Relaxed structures from a DFT study of WCl5 adsorbed on bare W(110)

They can include metastable forms and reference structures, such as a clean host or a free molecule. Learned potentials proposed many of the starting structures, and made any amorphous part.

A slab (Cl5W65), relaxed in r2SCAN+rVV10 with the first 32 atoms held:
70
Lattice="10.9511 0 0 -3.6504 10.3248 0 0 0 28" pbc="T T F"
W 0.913 1.291 5
W 3.65 1.291 5
W 6.388 1.291 5
W 9.126 1.291 5
W 0 3.872 5
W 2.738 3.872 5
W 5.476 3.872 5
W 8.213 3.872 5
W -0.913 6.453 5
W 1.825 6.453 5
W 4.563 6.453 5
W 7.301 6.453 5
W -1.825 9.034 5
W 0.913 9.034 5
W 3.65 9.034 5
W 6.388 9.034 5
W 0 0 7.235
W 2.738 0 7.235
W 5.476 0 7.235
W 8.213 0 7.235
W -0.913 2.581 7.235
W 1.825 2.581 7.235
W 4.563 2.581 7.235
W 7.301 2.581 7.235
W -1.825 5.162 7.235
W 0.913 5.162 7.235
W 3.65 5.162 7.235
W 6.388 5.162 7.235
W -2.738 7.744 7.235
W 0 7.744 7.235
W 2.738 7.744 7.235
W 5.476 7.744 7.235
W 0.913 1.284 9.478
W 3.65 1.29 9.462
W 6.386 1.297 9.478
W 9.127 1.291 9.456
W -0.012 3.849 9.469
W 2.719 3.877 9.484
W 5.455 3.882 9.47
W 8.209 3.869 9.476
W -0.905 6.436 9.479
W 1.826 6.455 9.495
W 4.554 6.472 9.48
W 7.301 6.453 9.473
W -1.804 9.023 9.471
W 0.933 9.027 9.486
W 6.393 9.036 9.478
W 3.663 9.059 9.465
W 8.264 0.005 11.646
W 5.428 0.083 11.64
W 1.87 2.499 11.637
W 4.566 2.591 11.617
W 7.301 2.618 11.617
W 9.993 2.579 11.644
W 6.372 5.158 11.628
W 9.064 5.184 11.629
W -2.722 7.745 11.63
W 5.535 7.719 11.631
W -0.915 10.313 11.615
W 7.301 10.287 11.618
W 0.873 5.149 11.718
W 2.779 7.758 11.732
W 3.615 5.197 11.761
W 0.026 7.694 11.768
Cl 0.515 3.243 13.561
Cl 3.142 9.703 13.565
W 1.872 6.488 13.743
Cl 3.66 4.905 14.175
Cl -0.056 7.887 14.19
Cl 2.208 6.882 16.049

A slab (Cl5W65), relaxed in r2SCAN+rVV10 with the first 32 atoms held:
70
Lattice="10.9511 0 0 -3.6504 10.3248 0 0 0 28" pbc="T T F"
W 0.913 1.291 5
W 3.65 1.291 5
W 6.388 1.291 5
W 9.126 1.291 5
W 0 3.872 5
W 2.738 3.872 5
W 5.476 3.872 5
W 8.213 3.872 5
W -0.913 6.453 5
W 1.825 6.453 5
W 4.563 6.453 5
W 7.301 6.453 5
W -1.825 9.034 5
W 0.913 9.034 5
W 3.65 9.034 5
W 6.388 9.034 5
W 0 0 7.235
W 2.738 0 7.235
W 5.476 0 7.235
W 8.213 0 7.235
W -0.913 2.581 7.235
W 1.825 2.581 7.235
W 4.563 2.581 7.235
W 7.301 2.581 7.235
W -1.825 5.162 7.235
W 0.913 5.162 7.235
W 3.65 5.162 7.235
W 6.388 5.162 7.235
W -2.738 7.744 7.235
W 0 7.744 7.235
W 2.738 7.744 7.235
W 5.476 7.744 7.235
W 0.919 1.292 9.478
W 3.668 1.274 9.471
W 6.406 1.289 9.479
W 9.143 1.309 9.47
W 0 3.87 9.456
W 2.738 3.866 9.478
W 5.476 3.872 9.473
W 8.215 3.877 9.476
W 1.806 6.432 9.465
W -0.919 6.452 9.478
W 4.542 6.455 9.48
W 7.285 6.47 9.47
W -1.824 9.035 9.462
W 0.926 9.017 9.487
W 3.649 9.033 9.495
W 6.377 9.05 9.483
W 2.748 0.006 11.616
W -0.926 2.625 11.645
W 1.86 2.594 11.618
W 4.567 2.566 11.63
W 7.26 2.632 11.629
W 0.925 5.113 11.645
W 3.693 5.115 11.632
W 9.091 5.15 11.617
W 6.387 5.179 11.629
W 8.206 7.737 11.617
W -0.093 7.761 11.64
W -3.558 10.31 11.637
W 8.213 0.042 11.717
W 2.738 7.7 11.731
W 5.433 7.767 11.761
W 1.881 10.318 11.769
Cl 9.889 1.014 13.561
Cl 1.022 6.707 13.565
W 3.631 8.971 13.743
Cl 5.325 0.006 14.192
Cl 5.724 7.823 14.176
Cl 3.341 8.473 16.034

A slab (Cl5W65, net moment 0.7 μB), relaxed in r2SCAN+rVV10 with the first 32 atoms held:
70
Lattice="10.9511 0 0 -3.6504 10.3248 0 0 0 28" pbc="T T F"
W 0.913 1.291 5
W 3.65 1.291 5
W 6.388 1.291 5
W 9.126 1.291 5
W 0 3.872 5
W 2.738 3.872 5
W 5.476 3.872 5
W 8.213 3.872 5
W -0.913 6.453 5
W 1.825 6.453 5
W 4.563 6.453 5
W 7.301 6.453 5
W -1.825 9.034 5
W 0.913 9.034 5
W 3.65 9.034 5
W 6.388 9.034 5
W 0 0 7.235
W 2.738 0 7.235
W 5.476 0 7.235
W 8.213 0 7.235
W -0.913 2.581 7.235
W 1.825 2.581 7.235
W 4.563 2.581 7.235
W 7.301 2.581 7.235
W -1.825 5.162 7.235
W 0.913 5.162 7.235
W 3.65 5.162 7.235
W 6.388 5.162 7.235
W -2.738 7.744 7.235
W 0 7.744 7.235
W 2.738 7.744 7.235
W 5.476 7.744 7.235
W 0.907 1.301 9.466
W 3.648 1.271 9.468
W 6.391 1.284 9.48
W 9.129 1.286 9.477
W 5.455 3.848 9.464
W -0.015 3.886 9.473
W 2.733 3.872 9.479
W 8.198 3.875 9.482
W 4.578 6.439 9.495
W 7.303 6.449 9.482
W -0.928 6.465 9.481
W 1.823 6.455 9.47
W -1.818 9.045 9.458
W 0.928 9.03 9.468
W 3.67 9.019 9.482
W 6.407 9.025 9.485
W 0 0.038 11.623
W 2.762 0.033 11.579
W 5.504 0.014 11.638
W 4.579 2.546 11.644
W 7.35 2.533 11.626
W -0.91 2.585 11.629
W 1.802 2.593 11.618
W 0.906 5.157 11.621
W 3.573 5.187 11.635
W 2.754 7.744 11.631
W 0.053 7.76 11.612
W 4.574 10.307 11.634
W 6.408 5.127 11.724
W -2.697 7.797 11.693
W 9.091 5.189 11.773
W 5.524 7.731 11.777
Cl 4.76 4.185 13.519
W 7.338 6.284 13.905
Cl -2.327 8.283 14.1
Cl -1.492 5.084 14.192
Cl 5.369 7.681 14.239
Cl 6.759 5.223 15.879

A slab (Cl5W65, net moment 0.7 μB), relaxed in r2SCAN+rVV10 with the first 32 atoms held:
70
Lattice="10.9511 0 0 -3.6504 10.3248 0 0 0 28" pbc="T T F"
W 0.913 1.291 5
W 3.65 1.291 5
W 6.388 1.291 5
W 9.126 1.291 5
W 0 3.872 5
W 2.738 3.872 5
W 5.476 3.872 5
W 8.213 3.872 5
W -0.913 6.453 5
W 1.825 6.453 5
W 4.563 6.453 5
W 7.301 6.453 5
W -1.825 9.034 5
W 0.913 9.034 5
W 3.65 9.034 5
W 6.388 9.034 5
W 0 0 7.235
W 2.738 0 7.235
W 5.476 0 7.235
W 8.213 0 7.235
W -0.913 2.581 7.235
W 1.825 2.581 7.235
W 4.563 2.581 7.235
W 7.301 2.581 7.235
W -1.825 5.162 7.235
W 0.913 5.162 7.235
W 3.65 5.162 7.235
W 6.388 5.162 7.235
W -2.738 7.744 7.235
W 0 7.744 7.235
W 2.738 7.744 7.235
W 5.476 7.744 7.235
W 0.933 1.315 9.464
W 3.655 1.291 9.479
W 6.403 1.276 9.474
W 9.141 1.287 9.483
W -0.003 3.879 9.48
W 2.74 3.892 9.468
W 5.481 3.861 9.467
W 8.21 3.876 9.477
W 4.556 6.442 9.458
W -0.933 6.468 9.482
W 1.809 6.457 9.468
W 7.282 6.462 9.484
W -1.841 9.048 9.495
W 0.914 9.033 9.47
W 3.666 9.022 9.481
W 6.385 9.039 9.482
W 5.481 0.005 11.621
W 1.808 2.616 11.644
W 4.586 2.57 11.618
W 7.297 2.577 11.629
W 9.988 2.628 11.626
W 0.883 5.148 11.638
W 3.625 5.128 11.58
W 6.389 5.124 11.623
W 9.115 5.18 11.634
W -0.017 7.742 11.632
W 2.683 7.726 11.611
W -0.836 10.299 11.635
W 10.931 0.034 11.726
W 5.432 7.688 11.693
W 8.165 7.756 11.775
W 4.597 10.297 11.774
Cl 1.63 0.98 13.521
W 6.347 9.197 13.904
Cl 5.074 7.191 14.101
Cl 7.876 0.07 14.195
Cl -2.63 7.804 14.236
Cl 6.928 10.261 15.878

A slab (Cl5W65, net moment 0.8 μB), relaxed in r2SCAN+rVV10 with the first 32 atoms held:
70
Lattice="10.9511 0 0 -3.6504 10.3248 0 0 0 28" pbc="T T F"
W 0.913 1.291 5
W 3.65 1.291 5
W 6.388 1.291 5
W 9.126 1.291 5
W 0 3.872 5
W 2.738 3.872 5
W 5.476 3.872 5
W 8.213 3.872 5
W -0.913 6.453 5
W 1.825 6.453 5
W 4.563 6.453 5
W 7.301 6.453 5
W -1.825 9.034 5
W 0.913 9.034 5
W 3.65 9.034 5
W 6.388 9.034 5
W 0 0 7.235
W 2.738 0 7.235
W 5.476 0 7.235
W 8.213 0 7.235
W -0.913 2.581 7.235
W 1.825 2.581 7.235
W 4.563 2.581 7.235
W 7.301 2.581 7.235
W -1.825 5.162 7.235
W 0.913 5.162 7.235
W 3.65 5.162 7.235
W 6.388 5.162 7.235
W -2.738 7.744 7.235
W 0 7.744 7.235
W 2.738 7.744 7.235
W 5.476 7.744 7.235
W 0.922 1.289 9.476
W 3.665 1.283 9.493
W 6.386 1.295 9.474
W 9.13 1.295 9.478
W 0.002 3.868 9.474
W 2.724 3.88 9.494
W 5.466 3.874 9.476
W 8.209 3.867 9.478
W -0.917 6.436 9.46
W 1.814 6.45 9.482
W 4.567 6.448 9.48
W 7.294 6.456 9.472
W -1.829 9.04 9.48
W 0.924 9.038 9.482
W 6.395 9.031 9.472
W 3.655 9.051 9.46
W 8.23 0.017 11.605
W 10.926 0.006 11.639
W -0.907 2.575 11.626
W 1.819 2.575 11.633
W 4.569 2.587 11.633
W 7.295 2.588 11.627
W 9.109 5.146 11.605
W 6.414 5.157 11.639
W -0.029 7.719 11.62
W 2.767 7.768 11.62
W 2.68 0.015 11.666
W 3.708 5.147 11.666
W 8.168 7.738 11.655
W 5.521 7.75 11.655
W 0.891 5.165 11.774
W 1.848 10.323 11.773
Cl 3.765 6.885 13.768
W 1.369 7.745 13.834
Cl -1.026 8.603 13.767
Cl 0.798 5.381 14.191
Cl 1.937 10.109 14.191
Cl 1.373 7.744 16.227

A slab (Cl5W65, net moment 0.4 μB), relaxed in r2SCAN+rVV10 with the first 32 atoms held:
70
Lattice="10.9511 0 0 -3.6504 10.3248 0 0 0 28" pbc="T T F"
W 0.913 1.291 5
W 3.65 1.291 5
W 6.388 1.291 5
W 9.126 1.291 5
W 0 3.872 5
W 2.738 3.872 5
W 5.476 3.872 5
W 8.213 3.872 5
W -0.913 6.453 5
W 1.825 6.453 5
W 4.563 6.453 5
W 7.301 6.453 5
W -1.825 9.034 5
W 0.913 9.034 5
W 3.65 9.034 5
W 6.388 9.034 5
W 0 0 7.235
W 2.738 0 7.235
W 5.476 0 7.235
W 8.213 0 7.235
W -0.913 2.581 7.235
W 1.825 2.581 7.235
W 4.563 2.581 7.235
W 7.301 2.581 7.235
W -1.825 5.162 7.235
W 0.913 5.162 7.235
W 3.65 5.162 7.235
W 6.388 5.162 7.235
W -2.738 7.744 7.235
W 0 7.744 7.235
W 2.738 7.744 7.235
W 5.476 7.744 7.235
W 0.932 1.311 9.449
W 4.55 6.428 9.449
W 3.666 1.288 9.479
W 6.413 1.273 9.491
W 9.137 1.28 9.481
W -0.015 3.883 9.473
W 2.736 3.873 9.488
W 5.483 3.858 9.479
W 8.201 3.863 9.472
W 7.293 6.438 9.489
W -0.921 6.459 9.482
W 1.809 6.463 9.473
W -1.813 9.046 9.489
W 0.917 9.049 9.472
W 3.664 9.028 9.481
W 6.381 9.039 9.467
W 0.024 0.069 11.641
W -0.911 2.629 11.616
W 1.826 2.608 11.602
W 4.584 2.566 11.628
W 7.32 2.589 11.631
W 0.946 5.139 11.644
W 3.625 5.152 11.602
W 2.693 7.726 11.617
W 5.419 7.698 11.64
W 1.824 10.304 11.631
W 6.4 5.138 11.691
W 9.127 5.156 11.674
W 0.006 7.745 11.674
W 8.156 7.785 11.667
W -0.886 10.321 11.691
W 4.611 10.291 11.812
Cl -1.422 6.814 13.539
W 6.698 8.813 13.723
Cl 1.265 0.245 13.862
Cl 5.666 6.466 13.861
Cl 4.75 10.201 14.276
Cl 7.421 8.301 15.881

A slab (Cl5W65), relaxed in r2SCAN+rVV10 with the first 32 atoms held:
70
Lattice="10.9511 0 0 -3.6504 10.3248 0 0 0 28" pbc="T T F"
W 0.913 1.291 5
W 3.65 1.291 5
W 6.388 1.291 5
W 9.126 1.291 5
W 0 3.872 5
W 2.738 3.872 5
W 5.476 3.872 5
W 8.213 3.872 5
W -0.913 6.453 5
W 1.825 6.453 5
W 4.563 6.453 5
W 7.301 6.453 5
W -1.825 9.034 5
W 0.913 9.034 5
W 3.65 9.034 5
W 6.388 9.034 5
W 0 0 7.235
W 2.738 0 7.235
W 5.476 0 7.235
W 8.213 0 7.235
W -0.913 2.581 7.235
W 1.825 2.581 7.235
W 4.563 2.581 7.235
W 7.301 2.581 7.235
W -1.825 5.162 7.235
W 0.913 5.162 7.235
W 3.65 5.162 7.235
W 6.388 5.162 7.235
W -2.738 7.744 7.235
W 0 7.744 7.235
W 2.738 7.744 7.235
W 5.476 7.744 7.235
W 0.917 1.286 9.487
W 3.652 1.299 9.469
W 6.386 1.292 9.48
W 9.133 1.284 9.478
W -0.022 3.857 9.474
W 2.72 3.873 9.463
W 5.462 3.88 9.475
W 8.192 3.854 9.454
W 7.302 6.446 9.48
W -0.902 6.453 9.472
W 1.83 6.472 9.463
W 4.569 6.452 9.484
W -1.811 9.021 9.519
W 3.667 9.037 9.472
W 6.404 9.038 9.48
W 0.909 9.054 9.477
W 5.467 0.01 11.616
W 1.839 2.602 11.632
W 4.554 2.576 11.628
W 7.252 2.584 11.608
W 9.069 5.178 11.641
W 2.728 7.781 11.604
W 4.571 10.298 11.63
W 2.755 0.026 11.685
W 10.891 0.036 11.663
W -0.865 2.551 11.666
W 6.382 5.14 11.651
W 0.961 5.182 11.673
W 3.655 5.158 11.678
W -2.688 7.699 11.71
W 5.465 7.761 11.662
W 0.063 7.745 11.763
Cl 5.132 6.058 13.589
Cl -2.457 9.484 13.564
W -0.408 5.768 13.702
Cl 9.153 3.633 13.758
Cl 0.329 7.926 14.262
Cl 0.589 4.865 15.595

A slab (Cl5W65), relaxed in r2SCAN+rVV10 with the first 32 atoms held:
70
Lattice="10.9511 0 0 -3.6504 10.3248 0 0 0 28" pbc="T T F"
W 0.913 1.291 5
W 3.65 1.291 5
W 6.388 1.291 5
W 9.126 1.291 5
W 0 3.872 5
W 2.738 3.872 5
W 5.476 3.872 5
W 8.213 3.872 5
W -0.913 6.453 5
W 1.825 6.453 5
W 4.563 6.453 5
W 7.301 6.453 5
W -1.825 9.034 5
W 0.913 9.034 5
W 3.65 9.034 5
W 6.388 9.034 5
W 0 0 7.235
W 2.738 0 7.235
W 5.476 0 7.235
W 8.213 0 7.235
W -0.913 2.581 7.235
W 1.825 2.581 7.235
W 4.563 2.581 7.235
W 7.301 2.581 7.235
W -1.825 5.162 7.235
W 0.913 5.162 7.235
W 3.65 5.162 7.235
W 6.388 5.162 7.235
W -2.738 7.744 7.235
W 0 7.744 7.235
W 2.738 7.744 7.235
W 5.476 7.744 7.235
W 0.898 1.304 9.476
W 3.631 1.274 9.462
W 6.365 1.27 9.466
W 9.111 1.29 9.457
W 0 3.877 9.498
W 2.746 3.864 9.494
W 5.479 3.863 9.457
W 8.228 3.889 9.474
W -0.891 6.449 9.477
W 4.567 6.444 9.505
W 1.842 6.452 9.489
W 7.311 6.479 9.458
W -1.823 9.037 9.481
W 0.921 9.022 9.478
W 3.649 9.028 9.491
W 6.389 9.044 9.46
W 8.232 0.011 11.63
W 6.418 5.189 11.64
W 0.005 7.719 11.631
W 8.198 7.766 11.595
W -0.956 10.321 11.596
W 7.284 10.321 11.626
W 1.83 2.549 11.659
W 4.517 2.595 11.667
W 7.346 2.553 11.652
W 10.038 2.56 11.685
W 3.742 5.121 11.744
W 0.89 5.176 11.665
W 9.106 5.18 11.678
W 2.683 7.778 11.676
W 5.483 7.78 11.679
W 1.865 10.305 11.677
W 6.106 3.445 13.636
Cl 0.571 3.464 13.588
Cl 3.95 6.937 13.6
Cl 4.799 1.293 13.825
Cl 7.623 5.415 13.869
Cl 6.961 2.821 15.714

A slab (Cl5W65), relaxed in rev-vdW-DF2 with the first 32 atoms held:
70
Lattice="10.9873 0 0 -3.6624 10.3589 0 0 0 28.0924" pbc="T T F"
W 0.916 1.295 5.016
W 3.662 1.295 5.016
W 6.409 1.295 5.016
W 9.156 1.295 5.016
W 0 3.885 5.016
W 2.747 3.885 5.016
W 5.494 3.885 5.016
W 8.24 3.885 5.016
W -0.916 6.474 5.016
W 1.831 6.474 5.016
W 4.578 6.474 5.016
W 7.325 6.474 5.016
W -1.831 9.064 5.016
W 0.916 9.064 5.016
W 3.662 9.064 5.016
W 6.409 9.064 5.016
W 0 0 7.259
W 2.747 0 7.259
W 5.494 0 7.259
W 8.24 0 7.259
W -0.916 2.59 7.259
W 1.831 2.59 7.259
W 4.578 2.59 7.259
W 7.325 2.59 7.259
W -1.831 5.179 7.259
W 0.916 5.179 7.259
W 3.662 5.179 7.259
W 6.409 5.179 7.259
W -2.747 7.77 7.259
W 0 7.77 7.259
W 2.747 7.77 7.259
W 5.494 7.77 7.259
W 0.926 1.292 9.506
W 3.677 1.288 9.52
W 6.406 1.298 9.502
W 9.16 1.3 9.507
W 0.004 3.881 9.502
W 2.732 3.891 9.52
W 5.483 3.888 9.506
W 8.236 3.879 9.507
W -0.921 6.457 9.486
W 1.819 6.472 9.511
W 4.58 6.469 9.505
W 7.32 6.477 9.499
W -1.833 9.069 9.506
W 0.928 9.067 9.511
W 3.668 9.081 9.486
W 6.414 9.062 9.499
W 8.261 0.017 11.64
W 9.136 5.162 11.64
W 2.686 0.018 11.7
W 10.96 0.006 11.674
W -0.912 2.582 11.662
W 1.823 2.584 11.669
W 4.586 2.595 11.669
W 7.322 2.598 11.662
W 3.723 5.162 11.7
W 6.436 5.173 11.673
W -0.034 7.744 11.659
W 2.78 7.794 11.659
W 5.544 7.778 11.68
W 8.19 7.76 11.68
W 5.509 0.002 11.794
W 0.9 5.177 11.794
Cl 3.745 6.859 13.808
Cl -0.999 8.681 13.807
W 1.373 7.77 13.855
Cl 0.76 5.406 14.213
Cl 1.985 10.135 14.213
Cl 1.372 7.771 16.254

A slab (Cl5W65, net moment 0.2 μB), relaxed in vdW-DF2 with the first 32 atoms held:
70
Lattice="11.2424 0 0 -3.7475 10.5994 0 0 0 28.7448" pbc="T T F"
W 0.937 1.325 5.133
W 3.747 1.325 5.133
W 6.558 1.325 5.133
W 9.369 1.325 5.133
W 0 3.975 5.133
W 2.811 3.975 5.133
W 5.622 3.975 5.133
W 8.431 3.975 5.133
W -0.937 6.625 5.133
W 1.873 6.625 5.133
W 4.684 6.625 5.133
W 7.495 6.625 5.133
W -1.874 9.274 5.133
W 0.937 9.274 5.133
W 3.747 9.274 5.133
W 6.558 9.274 5.133
W 0 0 7.428
W 2.811 0 7.428
W 5.622 0 7.428
W 8.431 0 7.428
W -0.937 2.65 7.428
W 1.873 2.65 7.428
W 4.684 2.65 7.428
W 7.495 2.65 7.428
W -1.874 5.299 7.428
W 0.937 5.299 7.428
W 3.747 5.299 7.428
W 6.558 5.299 7.428
W -2.811 7.95 7.428
W 0 7.95 7.428
W 2.811 7.95 7.428
W 5.622 7.95 7.428
W 0.946 1.324 9.725
W 3.764 1.313 9.747
W 6.555 1.328 9.725
W 9.373 1.33 9.729
W 0.003 3.972 9.725
W 2.794 3.986 9.747
W 5.612 3.975 9.725
W 8.428 3.97 9.729
W -0.937 6.609 9.715
W 1.856 6.627 9.745
W 4.684 6.622 9.728
W 7.489 6.627 9.72
W -1.873 9.277 9.728
W 0.955 9.272 9.745
W 3.748 9.29 9.715
W 6.564 9.272 9.72
W 8.456 0.021 11.909
W 11.221 0.01 11.941
W -0.934 2.64 11.933
W 1.86 2.645 11.939
W 4.698 2.654 11.939
W 7.492 2.66 11.933
W 6.58 5.29 11.941
W 9.345 5.278 11.909
W 8.381 7.939 11.943
W 5.672 7.96 11.943
W 2.748 0.028 11.951
W 3.81 5.272 11.951
W -0.032 7.926 11.968
W 2.843 7.973 11.968
W 5.645 0.01 12.08
W 0.914 5.29 12.08
W 1.406 7.951 14.225
Cl 3.865 7.106 14.255
Cl -1.053 8.795 14.255
Cl 0.838 5.492 14.582
Cl 1.973 10.409 14.583
Cl 1.403 7.95 16.679

A slab (Cl5W65), relaxed in rev-vdW-DF2 with the first 32 atoms held:
70
Lattice="10.9873 0 0 -3.6624 10.3589 0 0 0 28.0924" pbc="T T F"
W 0.916 1.295 5.016
W 3.662 1.295 5.016
W 6.409 1.295 5.016
W 9.156 1.295 5.016
W 0 3.885 5.016
W 2.747 3.885 5.016
W 5.494 3.885 5.016
W 8.24 3.885 5.016
W -0.916 6.474 5.016
W 1.831 6.474 5.016
W 4.578 6.474 5.016
W 7.325 6.474 5.016
W -1.831 9.064 5.016
W 0.916 9.064 5.016
W 3.662 9.064 5.016
W 6.409 9.064 5.016
W 0 0 7.259
W 2.747 0 7.259
W 5.494 0 7.259
W 8.24 0 7.259
W -0.916 2.59 7.259
W 1.831 2.59 7.259
W 4.578 2.59 7.259
W 7.325 2.59 7.259
W -1.831 5.179 7.259
W 0.916 5.179 7.259
W 3.662 5.179 7.259
W 6.409 5.179 7.259
W -2.747 7.77 7.259
W 0 7.77 7.259
W 2.747 7.77 7.259
W 5.494 7.77 7.259
W 0.92 1.29 9.519
W 3.664 1.304 9.497
W 6.408 1.295 9.508
W 9.165 1.285 9.506
W -0.021 3.87 9.502
W 2.729 3.887 9.492
W 5.479 3.894 9.503
W 8.221 3.868 9.482
W -0.904 6.472 9.501
W 1.837 6.492 9.49
W 4.585 6.473 9.512
W 7.328 6.466 9.509
W -1.818 9.051 9.544
W 0.912 9.085 9.502
W 3.681 9.065 9.501
W 6.427 9.066 9.51
W 5.487 0.011 11.649
W 7.272 2.581 11.631
W 2.742 7.809 11.637
W 2.765 0.026 11.715
W 10.922 0.039 11.697
W -0.868 2.562 11.705
W 1.847 2.613 11.667
W 4.564 2.584 11.662
W 6.416 5.146 11.681
W 0.966 5.202 11.71
W 3.669 5.179 11.71
W 9.102 5.189 11.678
W -2.687 7.724 11.743
W 5.484 7.783 11.694
W 4.582 10.333 11.667
W 0.064 7.778 11.784
Cl 5.175 6.063 13.632
Cl -2.475 9.521 13.608
W -0.388 5.821 13.748
Cl 9.266 3.684 13.832
Cl 0.365 7.995 14.277
Cl 0.672 4.955 15.634

A slab (Cl5W65), relaxed in vdW-DF2 with the first 32 atoms held:
70
Lattice="11.2424 0 0 -3.7475 10.5994 0 0 0 28.7448" pbc="T T F"
W 0.937 1.325 5.133
W 3.747 1.325 5.133
W 6.558 1.325 5.133
W 9.369 1.325 5.133
W 0 3.975 5.133
W 2.811 3.975 5.133
W 5.622 3.975 5.133
W 8.431 3.975 5.133
W -0.937 6.625 5.133
W 1.873 6.625 5.133
W 4.684 6.625 5.133
W 7.495 6.625 5.133
W -1.874 9.274 5.133
W 0.937 9.274 5.133
W 3.747 9.274 5.133
W 6.558 9.274 5.133
W 0 0 7.428
W 2.811 0 7.428
W 5.622 0 7.428
W 8.431 0 7.428
W -0.937 2.65 7.428
W 1.873 2.65 7.428
W 4.684 2.65 7.428
W 7.495 2.65 7.428
W -1.874 5.299 7.428
W 0.937 5.299 7.428
W 3.747 5.299 7.428
W 6.558 5.299 7.428
W -2.811 7.95 7.428
W 0 7.95 7.428
W 2.811 7.95 7.428
W 5.622 7.95 7.428
W 0.937 1.322 9.742
W 3.748 1.331 9.722
W 6.556 1.325 9.729
W 9.377 1.316 9.725
W -0.022 3.958 9.726
W 2.794 3.98 9.719
W 5.609 3.984 9.727
W 8.413 3.958 9.704
W -0.922 6.62 9.738
W 1.88 6.644 9.709
W 4.694 6.621 9.739
W 7.499 6.614 9.734
W 0.929 9.292 9.728
W 3.764 9.277 9.721
W 6.573 9.278 9.736
W -1.86 9.259 9.774
W 5.612 0.009 11.926
W 4.669 2.641 11.932
W 7.438 2.644 11.901
W 1.894 2.675 11.935
W 2.804 7.993 11.902
W 4.685 10.567 11.935
W 2.843 0.026 11.984
W 11.164 0.054 11.971
W -0.893 2.615 11.987
W 0.999 5.319 11.989
W 3.75 5.297 11.984
W 6.58 5.256 11.962
W 9.322 5.333 11.963
W -2.763 7.9 12
W 5.604 7.968 11.961
W 0.073 7.955 12.076
Cl 5.337 6.176 14.011
Cl -2.586 9.762 13.977
W -0.366 5.848 14.098
Cl 9.574 3.594 14.286
Cl 0.269 8.1 14.685
Cl 0.795 4.947 15.977
